K3RbMg4Bi4 (I4mm)

K3RbMg4Bi4 was built from RbMgBi (P4/nmm; itself a constructed crystal) by replacing 75% of the Rb by K in an ordered pattern.

Method
HSE06: hybrid DFT (our DFT code), gave the structure
r2SCAN: meta-GGA DFT (our DFT code), relaxed for itself
PET-MAD-S 1.6: machine-learned potential, relaxed for itself
SCAN: meta-GGA DFT (VASP), relaxed for itself

Computing times, on virtual CPUs of a shared AMD EPYC server
Method | k-points | One run
HSE06 (our DFT code) | 4×4×4 | 96 s on 4 CPUs
r2SCAN (our DFT code) | 4×4×4 | 67 s on 1 CPU
SCAN (VASP) | 4×4×4 | not given
PBEsol0 (our DFT code) | 3×3×3 | 82 s on 2 CPUs
PET-MAD-S 1.6 | n/a | under 1 s on 1 CPU
One run is the wall time to compute the 12-atom cell from scratch, at fixed geometry with those k-points, plus any analysis of its bands, orbitals and charges, which differs between methods. Semilocal runs correct the energies, forces and stresses of PBEsol0 (our DFT code) for a coarse k-mesh, and a single run's time leaves them out.

Spin-orbit coupling is left out of the properties listed below, though the crystal holds Bi.

Properties
Property | HSE06 | r2SCAN | PET-MAD-S 1.6 | SCAN
Band gap (eV) | 0.93 | 0.92 | n/a | 0.57
Formation energy (eV/atom) | −0.581 | −0.623 | −0.632 | −0.559
Volume per atom (Å³) | 34.40 | 34.29 | 34.07 | 34.19
Bulk modulus (GPa) | n/a | n/a | 21 | n/a
Harmonic-mean electron mass (m_e) | n/a | 0.097 | n/a | 0.069
Shear modulus (GPa) | n/a | n/a | 14 | n/a

In HSE06 the gap is nearly direct in this ordered cell. The hybrid PBEsol0 in our DFT code disagrees on the band gap, giving 1.54 eV.

Stability
At 0 K, HSE06 finds no imaginary vibration at the zone centre.

Structure
data_K3RbMg4Bi4
_symmetry_space_group_name_H-M 'I4mm'
_symmetry_Int_Tables_number 107
_cell_length_a 6.953
_cell_length_b 6.953
_cell_length_c 17.076
_cell_angle_alpha 90
_cell_angle_beta 90
_cell_angle_gamma 90
loop_
_atom_site_label
_atom_site_fract_x
_atom_site_fract_y
_atom_site_fract_z
Mg1 0.2491 0.2491 0.2504
K1 0 0.5 0.4228
K2 0 0 0.5782
Rb1 0 0 0.0718
Bi1 0 0.5 0.1502
Bi2 0 0 0.3526
Bi3 0 0 0.8496